Relaxed surfaces of GeF2 (P212121)

Miller indices refer to the conventional cell with roughly a = 4.7 Å, b = 5.2 Å, c = 8.3 Å. A slab's termination, or an adsorbate's site, needn't be the most stable one. Unless it was free, the lattice is the bulk crystal's, which may come from another functional.

A (100) slab (24 F and 12 Ge atoms), relaxed in r2SCAN+D4:
36
Lattice="5.1518 0 0 0 8.0978 0 0 0 27.3368" pbc="T T F"
Ge 2.488 2.835 7.009
F 3.761 1.663 7.702
F 0.465 7.835 7.978
F 3.022 4.155 8.118
F 1.199 2.293 8.344
Ge 5.134 0.944 9.17
Ge 5.118 5.156 9.153
F 3.882 6.402 9.891
F 2.125 0.302 10.19
F 4.692 3.939 10.446
F 1.309 5.897 10.537
Ge 2.596 3.037 11.449
Ge 2.549 7.076 11.367
F 3.798 1.796 12.239
F 0.427 7.905 12.39
F 3.001 4.282 12.723
F 1.219 2.305 12.839
Ge 0.021 1.072 13.643
Ge 5.131 5.121 13.694
F 3.933 6.354 14.497
F 2.151 0.233 14.614
F 4.724 3.857 14.947
F 1.354 5.845 15.098
Ge 2.555 7.086 15.887
Ge 2.603 3.027 15.97
F 3.843 1.848 16.799
F 0.459 7.988 16.89
F 3.026 4.351 17.147
F 1.269 2.353 17.446
Ge 0.034 1.107 18.184
Ge 0.017 4.993 18.167
F 3.953 6.342 18.993
F 2.129 0.106 19.219
F 4.687 3.786 19.359
F 1.391 5.712 19.635
Ge 2.664 6.884 20.328

A (101) slab (24 F and 12 Ge atoms), relaxed in r2SCAN+D4:
36
Lattice="5.1518 0 0 0 9.2637 0 0 0 24.6254" pbc="T T F"
Ge 5.149 4.019 7.003
F 0.44 6.842 7.259
F 4.674 2.332 7.448
Ge 2.554 0.894 7.868
F 3.83 8.771 7.916
F 3.889 4.708 8.232
F 1.312 3.965 8.458
F 1.248 8.921 8.748
Ge 5.12 7.457 8.853
F 2.173 6.273 9.494
F 2.987 1.425 9.556
Ge 2.556 4.552 9.85
Ge 0.004 1.699 10.885
F 0.428 4.775 11.091
F 4.763 0.002 11.402
Ge 2.606 8.045 11.815
F 3.774 6.543 11.962
F 3.943 2.391 12.183
F 1.368 1.672 12.442
F 1.198 6.784 12.664
Ge 0.03 5.282 12.81
F 2.187 4.061 13.223
F 3.004 8.552 13.535
Ge 2.58 2.364 13.741
Ge 5.132 8.775 14.775
F 0.411 2.639 15.069
F 4.749 7.054 15.131
Ge 2.544 5.87 15.772
F 3.824 4.406 15.877
F 3.888 0.098 16.167
F 1.313 8.619 16.393
F 1.254 4.556 16.71
Ge 5.13 3.169 16.757
F 2.098 1.732 17.177
F 3.016 6.485 17.367
Ge 2.573 0.044 17.623

A (010) slab (24 F and 12 Ge atoms), relaxed in r2SCAN+D4:
36
Lattice="4.499 0 0 0 8.0978 0 0 0 29.3503" pbc="T T F"
Ge 3.259 4.857 7.191
F 0.131 3.626 7.482
F 4.181 6.124 8.102
F 1.82 1.716 8.392
F 2.434 4.279 8.856
Ge 1 2.947 9.354
Ge 1.211 7.234 9.678
F 4.337 0.283 9.994
F 0.4 5.924 10.811
F 2.631 2.391 10.967
F 2.014 7.978 11.525
Ge 3.321 1.131 12.098
Ge 3.46 5.12 12.082
F 0.198 3.869 12.541
F 4.165 6.345 13.356
F 1.873 1.741 13.457
F 2.437 4.241 14.183
Ge 1.161 3.038 14.662
Ge 1.088 7.087 14.688
F 4.312 0.192 15.167
F 0.376 5.789 15.893
F 2.583 2.297 15.995
F 2.052 7.918 16.809
Ge 3.289 1.071 17.268
Ge 3.427 5.18 17.252
F 0.235 3.929 17.826
F 4.118 6.44 18.384
F 1.849 1.875 18.539
F 2.411 4.332 19.356
Ge 1.038 3.185 19.672
Ge 1.25 6.996 19.996
F 4.314 0.23 20.494
F 0.429 5.765 20.958
F 2.567 2.075 21.248
F 2.119 7.675 21.869
Ge 3.49 0.808 22.159

A (011) slab (24 F and 12 Ge atoms), relaxed in r2SCAN+D4:
36
Lattice="4.499 0 0 0 9.5977 0 0 0 25.8903" pbc="T T F"
Ge 3.21 8.34 7.286
F 4.136 0.301 7.407
F 2.607 5.322 7.468
F 4.263 3.183 7.879
Ge 1.219 2.066 8.165
F 0.038 7.457 8.206
Ge 3.432 4.864 8.96
F 2.394 8.758 9.088
F 2.013 3.543 9.323
F 0.467 1.478 9.787
F 1.826 6.338 10.013
Ge 1.086 7.969 10.286
Ge 3.492 1.586 11.344
F 4.197 3.301 11.655
F 2.605 8.206 11.78
F 4.354 5.957 12.15
F 0.279 0.819 12.396
Ge 1.122 4.671 12.427
F 2.528 2.027 13.494
Ge 3.371 7.773 13.463
F 2.105 6.487 13.74
F 0.356 4.238 14.11
F 1.948 9.143 14.236
Ge 1.243 1.261 14.546
Ge 3.336 4.475 15.604
F 4.075 6.106 15.877
F 2.717 1.368 16.104
F 4.262 8.901 16.567
F 0.144 3.686 16.803
Ge 1.182 7.58 16.93
Ge 3.469 0.78 17.725
F 2.288 4.987 17.684
F 2.014 9.261 18.012
F 0.358 7.122 18.422
F 1.887 2.545 18.483
Ge 0.96 4.104 18.604

A (001) slab (16 F and 8 Ge atoms), relaxed in r2SCAN+D4:
24
Lattice="4.499 0 0 0 5.1518 0 0 0 30.5027" pbc="T T F"
Ge 0.141 0.218 7.828
F 2.915 0.703 7.929
F 4.325 3.734 8.888
F 0.428 1.164 9.441
Ge 3.519 2.553 10.228
F 2.663 4.678 11.042
F 0.359 2.957 11.394
Ge 1.339 5.119 12.214
F 2.695 1.375 12.963
F 2.084 3.945 13.518
Ge 3.489 2.569 14.218
F 4.486 0.435 15.034
F 2.236 2.141 15.469
Ge 1.239 0.007 16.285
F 4.334 3.782 16.985
F 0.446 1.201 17.54
Ge 3.589 2.609 18.289
F 2.609 4.771 19.109
F 0.414 3.05 19.461
Ge 1.27 0.023 20.274
F 2.678 1.412 21.062
F 2.075 3.994 21.615
F 0.665 1.872 22.574
Ge 2.39 2.358 22.675

A (110) slab (32 F and 16 Ge atoms), relaxed in r2SCAN+D4:
48
Lattice="6.8397 0 0 0 8.0978 0 0 0 27.4966" pbc="T T F"
F 1.287 1.686 6.766
Ge 3.055 2.605 7.037
Ge 6.456 0.815 7.151
F 5.762 2.407 7.554
F 3.417 1.201 8.221
F 2.455 3.604 8.403
F 0.231 0.547 8.97
F 6.298 6.07 9.061
F 1.991 6.577 9.827
F 4.611 7.899 10.043
Ge 3.347 1.128 10.349
Ge 6.717 7.218 10.342
F 4.651 2.43 10.414
Ge 6.731 3.423 10.362
Ge 3.227 5.304 10.366
F 1.868 4.267 11.105
F 6.049 4.571 11.603
F 0.236 2.118 11.751
F 3.25 6.242 12.213
F 4.12 0.626 12.616
F 1.391 0.158 13.087
F 5.555 6.705 13.521
Ge 0.216 1.428 13.658
Ge 3.605 7.361 13.723
Ge 3.598 3.312 13.774
Ge 0.147 5.476 13.839
F 1.648 2.656 13.976
F 5.811 4.207 14.409
F 3.082 4.675 14.881
F 3.953 2.193 15.284
F 0.127 6.167 15.746
F 1.153 0.522 15.894
F 5.334 0.218 16.392
Ge 3.975 1.255 17.131
Ge 3.855 5.177 17.147
F 2.552 6.479 17.082
Ge 0.471 7.472 17.135
Ge 0.485 3.169 17.155
F 2.591 3.85 17.453
F 5.212 2.528 17.669
F 0.905 2.021 18.435
F 0.132 4.596 18.526
F 4.747 7.653 19.094
F 3.786 5.25 19.276
F 1.441 6.456 19.943
Ge 0.747 4.864 20.346
Ge 4.147 6.654 20.46
F 5.915 5.735 20.731

A (013) slab (40 F and 20 Ge atoms), relaxed in r2SCAN+D4:
60
Lattice="4.499 0 0 0 17.4483 0 0 0 29.4145" pbc="T T F"
Ge 4.44 13.032 7.628
F 2.686 12.946 8.041
F 0.16 11.246 8.198
Ge 3.568 9.574 8.96
F 0.285 13.66 9.433
Ge 4.34 0.716 9.905
F 0.569 9.402 9.948
F 0.015 16.229 10.13
F 2.572 0.581 10.2
F 2.922 10.855 10.271
F 2.929 7.911 10.448
Ge 3.547 14.618 10.716
Ge 1.441 11.183 11.518
F 4.351 5.918 11.683
F 0.126 0.927 11.776
F 0.347 14.39 11.976
Ge 3.633 7.864 12.144
F 1.973 9.715 12.432
F 2.666 16.132 12.523
Ge 1.102 4.878 12.617
F 2.839 12.202 12.559
F 4.086 3.389 12.662
F 2.175 6.949 12.83
Ge 3.309 1.732 13.17
Ge 1.281 15.887 13.658
F 0.368 5.435 14.234
F 2.017 14.223 14.201
F 4.408 10.423 14.304
Ge 3.473 12.711 14.345
F 0.113 1.45 14.406
F 2.362 3.247 15.009
Ge 1.224 9.434 15.07
F 2.158 11.722 15.111
F 4.266 7.923 15.214
F 2.617 16.71 15.18
Ge 3.531 6.258 15.756
Ge 1.06 2.965 16.244
F 4.425 15.196 16.585
F 1.836 1.308 16.753
Ge 3.351 17.267 16.798
F 0.416 6.013 16.891
F 0.589 9.943 16.856
F 4.222 12.43 16.982
Ge 1.384 14.281 17.27
F 2.596 7.755 17.439
F 2.376 3.77 17.638
F 2.101 16.227 17.732
Ge 3.691 10.962 17.897
Ge 1.298 7.527 18.698
F 0.679 14.234 18.967
F 0.673 11.29 19.144
F 0.323 4.116 19.215
F 2.264 5.916 19.284
Ge 2.09 3.981 19.509
F 2.819 12.744 19.466
F 2.535 8.485 19.981
Ge 1.319 12.571 20.454
F 2.41 10.899 21.217
F 0.437 9.199 21.374
Ge 2.19 9.113 21.787

A (012) slab (32 F and 16 Ge atoms), relaxed in r2SCAN+D4 with the first 16 atoms held:
48
Lattice="4.499 0 0 0 13.1049 0 0 0 28.0296" pbc="T T F"
F 0.159 7.827 12.045
F 2.535 5.6 12.265
F 0.285 11.674 12.581
F 2.409 9.447 12.801
F 4.34 3.551 13.317
F 4.214 0.93 13.745
Ge 1.095 2.45 14.047
Ge 3.344 5.77 13.983
Ge 1.155 8.998 14.043
Ge 3.404 12.326 13.986
F 1.964 7.289 14.285
F 2.09 4.669 14.713
F 0.159 11.877 15.229
F 2.535 9.651 15.449
F 0.285 2.619 15.764
F 2.409 0.393 15.984
Ge 4.317 7.493 7.475
F 4.461 5.556 7.623
F 2.552 7.327 7.798
Ge 3.326 3.954 8.065
F 0.255 3.468 9.063
F 2.671 1.672 9.174
F 0.154 7.62 9.335
F 2.644 4.929 9.608
F 4.204 12.629 10.148
F 4.077 9.95 10.562
Ge 3.422 1.464 10.796
Ge 3.338 8.256 10.849
Ge 1.05 11.557 10.835
Ge 1.181 4.821 10.943
F 1.987 0.396 11.417
F 1.843 3.2 11.396
F 4.093 5.02 16.634
F 4.237 7.824 16.613
Ge 3.431 3.398 17.087
Ge 1.172 6.756 17.233
Ge 3.299 9.768 17.194
Ge 1.089 13.068 17.181
F 1.828 11.375 17.468
F 1.955 8.695 17.881
F 0.395 3.291 18.422
F 2.403 0.599 18.695
F 0.421 6.548 18.855
F 2.505 4.751 18.967
Ge 1.077 4.266 19.965
F 0.303 0.893 20.232
F 2.212 2.664 20.406
Ge 2.068 0.727 20.555

A (021) slab (40 F and 20 Ge atoms), relaxed in r2SCAN+D4 with the first 24 atoms held:
60
Lattice="4.499 0 0 0 16.9953 0 0 0 27.396" pbc="T T F"
Ge 1.095 9.84 11.269
F 4.34 11.161 11.284
F 2.535 13.446 11.566
F 1.964 4.431 11.731
F 2.409 7.049 11.716
Ge 3.404 16.481 11.859
Ge 1.155 5.98 12.491
F 4.214 1.035 12.62
F 0.159 15.412 12.635
F 0.285 9.015 12.785
F 2.09 11.301 13.067
Ge 3.344 12.621 13.082
Ge 1.095 2.123 13.724
F 4.34 3.444 13.739
F 2.535 5.73 14.021
F 1.964 13.709 14.185
F 2.409 16.328 14.171
Ge 3.404 8.765 14.314
Ge 1.155 15.258 14.946
F 0.159 7.695 15.09
F 4.214 10.314 15.075
F 0.285 1.298 15.24
F 2.09 3.584 15.521
Ge 3.344 4.905 15.537
Ge 3.183 14.627 7.289
F 4.061 16.169 7.726
F 0.085 13.604 7.89
F 4.162 1.864 8.777
Ge 1.077 0.701 8.853
F 2.666 4.263 9.088
F 2.405 14.61 9.08
F 1.806 12 9.379
Ge 3.184 7.09 9.716
Ge 1.021 13.464 9.996
F 4.136 8.627 10.182
F 1.9 1.994 10.298
F 0.083 6.099 10.274
F 0.307 16.806 10.34
Ge 3.36 3.267 10.387
Ge 1.104 11.375 16.329
F 4.16 12.741 16.421
F 2.585 14.949 16.441
F 2.433 8.642 16.545
F 1.951 6.051 16.605
Ge 3.306 1.164 16.704
Ge 1.134 7.638 17.3
F 4.069 2.659 17.441
F 0.064 0.075 17.683
F 0.41 10.489 17.696
Ge 3.411 13.96 17.854
F 1.963 12.87 17.961
Ge 1.145 3.741 18.788
F 4.207 5.252 18.765
F 2.114 1.246 18.901
F 2.521 7.298 18.976
F 1.902 15.66 19.061
Ge 0.862 0.051 19.551
F 0.241 3.046 20.128
Ge 3.459 6.273 20.209
F 2.039 5.091 20.31

A (112) slab (40 F and 20 Ge atoms), relaxed in r2SCAN+D4 with the first 22 atoms held:
60
Lattice="6.8397 0 0 -0.9212 10.5597 0 0 0 26.8622" pbc="T T F"
F 6.03 5.955 11.293
F 1.687 8.457 11.565
F 1.635 2.978 11.803
F 1.172 0.094 11.988
Ge -0.261 8.911 12.116
F 4.3 9.99 12.147
Ge 3.583 3.6 12.153
F 3.951 1.749 12.424
F 3.252 6.677 12.845
F 5.862 3.821 13.21
Ge 0.16 5.214 13.499
Ge 3.162 10.52 13.467
F 3.071 3.78 13.892
F 5.567 6.282 14.164
F 5.516 0.803 14.402
F 4.131 8.479 14.586
Ge 3.619 6.736 14.715
F 1.34 7.815 14.746
Ge 0.624 1.425 14.752
F 0.07 10.134 15.023
F 0.292 4.502 15.444
F 2.903 1.646 15.808
Ge 2.956 8.08 7.047
F 4.97 3.862 7.177
F 3.342 6.316 7.231
F 3.281 0.493 7.757
F 4.717 8.46 7.972
Ge 3.488 4.071 8.094
Ge -0.729 9.735 8.387
F 2.136 8.149 8.673
F 5.747 0.305 9.018
F 4.056 2.414 9.393
F 4.516 5.072 9.418
Ge 3.531 0.608 9.511
Ge -0.423 5.712 9.527
F 1.373 1.554 9.573
F 0.106 3.906 9.814
F -0.615 8.921 10.147
F 1.92 5.994 10.62
Ge 0.189 2.173 10.847
Ge 3.089 7.339 10.887
Ge 4.041 3.065 16.06
Ge 0.218 8.224 16.135
F 0.194 1.547 16.635
F 2.719 4.055 16.81
F 1.619 9.139 17.04
F 1.146 6.401 17.074
F 5.381 5.568 17.211
Ge 0.421 4.744 17.344
Ge 3.602 9.768 17.308
F 4.03 7.904 17.538
F 4.29 2.189 18.029
F -0.864 10.001 18.224
Ge 1.108 0.878 18.313
Ge 4.324 6.268 18.73
F 3.196 9.981 19.023
F 6.583 1.796 19.346
F 5.826 6.939 19.354
F 5.197 4.021 19.653
Ge 4.733 2.29 19.842
